Relaxed surfaces of Be5F10Se3 (R-3)

Miller indices refer to the conventional cell with roughly a = 9.1 Å, c = 22.7 Å. A slab's termination, or an adsorbate's site, needn't be the most stable one. Unless it was free, the lattice is the bulk crystal's, which may come from another functional.

A (0001) slab (20 Be, 40 F and 12 Se atoms), relaxed in r2SCAN with the first 36 atoms held:
72
Lattice="9.2012 0 0 -4.6006 7.9685 0 0 0 29.6669" pbc="T T F"
F 2.486 0.353 11.236
F 7.652 1.976 11.236
F 3.664 5.639 11.236
Be -0.199 2.427 11.85
Be 2.598 6.583 11.85
Be -2.399 6.927 11.85
F -0.322 3.88 12.357
F 1.402 5.75 12.357
F -1.08 6.307 12.357
Be 0 5.312 12.855
F 0.162 1.451 13.008
F -3.425 7.103 13.008
F 3.263 7.383 13.008
Be 0 0 13.546
Se 5.211 0.659 14.22
Se 2.565 3.126 14.22
Se 6.025 4.184 14.22
F 0 5.312 14.403
F 0 0 15.081
Se 3.176 1.128 15.264
Se 6.636 2.186 15.264
Se 3.99 4.654 15.264
Be 0 5.312 15.938
F -0.162 3.862 16.476
F 1.337 5.898 16.476
F -1.175 6.178 16.476
Be 0 0 16.629
F 0.322 1.433 17.127
F -3.521 6.973 17.127
F 3.199 7.531 17.127
Be 0.199 2.885 17.634
Be -2.201 6.354 17.634
Be 2.003 6.698 17.634
F 1.549 3.336 18.248
F -2.486 4.959 18.248
F 0.937 7.642 18.248
F 0 0 6.886
Be 0 0 8.302
F 1.329 0.597 9.01
F 8.02 0.853 9.01
F 4.453 6.519 9.01
F 5.688 1.664 9.69
F 3.197 2.211 9.69
Be 4.601 2.656 9.67
F 4.916 4.094 9.69
Be 7.067 1.012 10.156
Be 1.944 1.342 10.156
Be 4.791 5.614 10.156
F 0.946 2.335 10.811
F -3.052 5.982 10.811
F 2.106 7.62 10.811
F -0.94 2.988 18.68
F 2.483 5.66 18.68
F -1.543 7.289 18.68
Be -1.944 3.972 19.324
Be 2.133 4.299 19.324
Be -0.188 7.666 19.324
F 4.284 1.217 19.794
Be 4.601 2.656 19.816
F 6.005 3.102 19.794
F 3.512 3.65 19.794
F 1.162 4.44 20.469
F -1.337 4.742 20.469
F 0.174 6.755 20.469
Be 0 5.312 21.165
Se 7.168 0.486 21.755
Se 1.438 1.518 21.755
Se 5.196 5.964 21.755
F 0 5.312 22.598
Se -0.62 2.033 22.776
Se 3.15 6.415 22.776
Se -2.53 7.49 22.776

A (01-15) slab (30 Be, 60 F and 18 Se atoms), relaxed in r2SCAN with the first 42 atoms held:
108
Lattice="9.2012 0 0 4.6006 15.2291 0 0 0 27.6542" pbc="T T F"
Be 9.003 13.467 11.418
F 9.201 4.651 11.523
F 6.715 10.526 11.858
F 11.687 11.358 11.896
F 4.601 2.003 12.231
Be 9.4 8.417 12.337
Se 1.425 0.929 12.624
F 9.523 6.902 12.606
F 10.75 9.111 12.652
Be 9.201 5.409 12.873
F 9.363 13.182 12.905
Se 7.166 0.007 13.142
Be 11.402 10.442 13.115
F 8.264 9.018 13.209
Se 8.591 1.85 13.305
Be 7.199 10.142 13.283
F 7.8 5.271 13.522
Be 4.601 2.754 13.57
F 3.425 3.772 13.616
F 5.938 3.528 13.753
F 10.281 4.785 13.794
F 3.521 10.149 13.86
F 7.864 11.406 13.901
F 10.377 11.162 14.038
F 6.002 9.664 14.133
Be 9.201 12.18 14.084
Se 5.211 13.084 14.349
Be 6.603 4.792 14.371
F 5.537 5.916 14.445
Be 2.399 4.492 14.539
Se 6.636 14.927 14.512
F 4.439 1.752 14.749
Be 4.601 9.526 14.781
F 3.052 5.824 15.002
F 4.279 8.032 15.048
Se 12.377 14.005 15.03
Be 4.402 6.518 15.317
F 9.201 12.931 15.423
F 2.115 3.577 15.758
F 7.086 4.409 15.796
F 4.601 10.283 16.131
Be 4.799 1.467 16.237
F 2.326 3.147 8.101
F 7.979 1.011 8.262
F 9.173 8.874 8.319
Se 6.019 7.996 8.451
F 4.716 13.928 8.714
F 1.367 0.859 8.811
Be 9.195 0.256 8.944
Se 2.504 7.072 9.118
Be 2.204 2.197 9.151
Se 4.019 8.866 9.269
Be 4.548 12.623 9.407
Be 9.166 9.595 9.559
F 12.368 12.181 9.632
Be 7.464 1.462 9.683
F 8.006 10.718 9.693
F 10.501 10.467 9.842
F 3.517 1.763 9.921
F 5.693 11.831 9.886
F 7.945 2.941 9.991
Se 5.219 4.83 10.042
F 6.024 1.298 10.154
Se 6.711 6.62 10.23
F 8.513 0.482 10.363
F 1.252 2.785 10.379
Be 11.123 11.673 10.484
Be 7.061 11.409 10.635
F 10.14 12.869 10.551
Be 9.185 3.456 10.651
Be 4.597 1.242 10.861
Se 3.248 5.772 10.902
F 9.015 8.71 10.875
F 7.653 12.773 11.108
F 8.899 14.978 11.182
F 6.149 2.161 16.547
F 9.504 15.185 16.472
F 4.787 6.224 16.779
Se 10.554 9.162 16.752
Be 9.205 13.692 16.793
Be 6.741 3.525 17.019
Be 4.617 11.478 17.004
F 3.662 2.065 17.104
Be 2.679 3.261 17.17
F 12.55 12.149 17.275
F 5.289 14.452 17.291
Se 7.091 8.314 17.425
F 7.778 13.636 17.5
Se 8.583 10.104 17.613
F 5.857 11.994 17.663
F 10.285 13.171 17.734
F 8.109 3.103 17.768
F 3.301 4.468 17.812
F 1.433 2.753 18.022
F 5.796 4.216 17.961
Be 6.338 13.472 17.971
Be 4.636 5.34 18.095
Be 9.253 2.311 18.247
Se 9.783 6.069 18.385
Se 11.298 7.863 18.536
Be 11.598 12.737 18.503
Be 4.607 14.678 18.71
F 12.435 14.075 18.843
F 9.086 1.006 18.94
Se 7.783 6.939 19.203
F 4.628 6.06 19.335
F 5.822 13.923 19.393
F 11.476 11.787 19.553

A (10-11) slab (20 Be, 40 F and 12 Se atoms), relaxed in r2SCAN with the first 42 atoms held:
72
Lattice="9.1523 0 0 -4.5271 7.9543 0 0 0 31.3206" pbc="T T F"
F -1.216 6.029 11.395
F 0.195 3.959 11.645
Be 2.537 6.852 11.735
Be -2.467 6.756 11.91
Be 0.124 2.474 12.059
F 3.452 5.761 12.353
F 2.465 0.114 12.642
F 7.87 2.106 12.614
F -3.244 5.849 12.906
F 2.161 7.841 12.877
F 1.173 2.194 13.167
Be 4.501 5.48 13.461
Be 7.092 1.198 13.609
Be 2.089 1.102 13.785
F 4.43 3.995 13.874
F 5.842 1.925 14.125
F 3.344 1.756 14.399
Se 0.201 5.911 14.456
Be 4.581 2.658 14.644
F 4.241 6.386 14.695
F 8.032 0.838 14.795
F 1.326 0.313 14.88
Se -1.536 4.567 15.249
Be 4.55 7.768 15.326
F 4.753 2.93 16.161
Se 0.511 7.379 16.246
Se -0.413 3.207 16.78
F 4.497 7.657 16.865
Be 4.7 2.818 17.7
Se 1.634 6.02 17.777
F 3.299 2.32 18.145
F 5.745 1.794 18.231
F 5.01 4.201 18.331
Be -4.483 7.929 18.381
F 1.281 0.876 18.627
Se -0.103 4.676 18.57
F 7.936 0.707 18.901
Be 2.537 1.53 19.241
F 4.821 6.591 19.152
Be 6.686 1.434 19.416
Be 4.75 5.106 19.565
F 3.452 0.439 19.859
Se 3.842 3.593 6.74
Se 2.262 2.244 7.82
Se 4.712 4.933 8.46
F 0.192 0.284 8.677
Se 3.684 0.747 8.935
Se 6.085 3.399 9.582
Be 0.093 0.184 10.109
Se 4.507 2.049 10.693
F 3.297 7.635 10.672
F -3.405 7.091 10.765
F 0.387 1.576 10.862
F 1.279 6.194 11.102
Be 0.088 5.386 11.358
F 7.116 2.741 20.133
F 3.335 4.76 20.123
F 5.917 0.52 20.397
F 2.145 2.536 20.362
F 5.806 4.812 20.655
Be 4.512 0.223 20.979
Be 2.634 3.792 21.134
Be 6.659 3.682 21.294
F -0.072 6.627 21.352
Be 0.034 5.187 21.644
F 1.36 4.553 21.694
F -1.179 4.379 21.857
F 4.233 1.056 22.193
F 3.539 3.462 22.278
F 5.964 2.902 22.363
Be 4.549 2.428 22.991
F 4.487 2.344 24.403

A (01-12) slab (20 Be, 40 F and 12 Se atoms), relaxed in r2SCAN with the first 35 atoms held:
72
Lattice="9.1523 0 0 0 9.2012 0 0 0 28.5848" pbc="T T F"
F 1.216 4.601 11.239
F 7.871 4.922 11.218
F 4.399 8.121 11.468
F 5.7 3.664 11.574
F 3.407 5.776 11.738
Be 4.652 2.598 11.986
F 3.244 3.263 11.966
Be 2.467 4.601 12.13
Be 6.616 4.799 12.107
F 5.853 6.15 12.118
Se 0.413 7.777 12.052
Se 1.536 0.611 12.275
Be 4.452 6.802 12.266
Se 8.951 2.035 12.913
F 4.911 2.115 13.439
F 6.992 4.439 13.574
F 2.063 4.762 13.624
F 4.143 7.086 13.759
Se 0.103 7.166 14.285
Be 4.602 2.399 14.932
Se 7.519 8.591 14.923
Se 8.642 1.425 15.146
F 3.201 3.052 15.08
Be 2.439 4.402 15.091
Be 6.588 4.601 15.068
F 5.81 5.938 15.232
Be 4.403 6.603 15.212
F 5.647 3.425 15.46
F 3.354 5.537 15.624
F 4.655 1.08 15.73
F 1.183 4.279 15.98
F 7.838 4.601 15.959
F 4.332 7.8 16.184
Be 4.483 0 16.83
Be 9.098 4.601 16.857
F 0.468 6.95 7.028
F 7.751 1.202 8.125
Be 0.103 7.026 8.399
F 7.931 7.848 8.748
F 1.099 1.252 8.849
Be 7.348 9.2 9.106
Be 1.886 0.039 9.222
Be 8.771 1.728 9.195
F 0.061 5.686 9.241
F 1.24 7.929 9.244
F 3.358 0.088 9.433
F 5.863 9.02 9.491
F 8.854 3.185 9.657
F 8.181 0.721 10.259
Be 9.097 4.611 10.309
Be 4.626 0.019 10.379
F 4.719 1.401 11.045
F 0.951 8.454 16.907
F 0.209 6.025 17.525
F 3.252 0.201 17.739
F 5.761 9.122 17.742
F 8.972 3.532 17.936
Be 0.333 7.477 17.98
Be 1.754 0.01 18.057
Be 7.207 9.197 18.061
F 7.812 1.318 18.191
F 1.147 1.374 18.325
F 8.01 7.974 18.341
Be 9.056 2.229 18.815
Se 4.469 3.15 18.751
F 1.323 8.042 19.068
Se 5.919 4.883 19.4
Se 4.382 6.628 19.703
F 8.941 2.416 20.232
Se 3.452 2.563 20.772
Se 1.911 4.31 21.057
Se 3.352 6.035 21.724
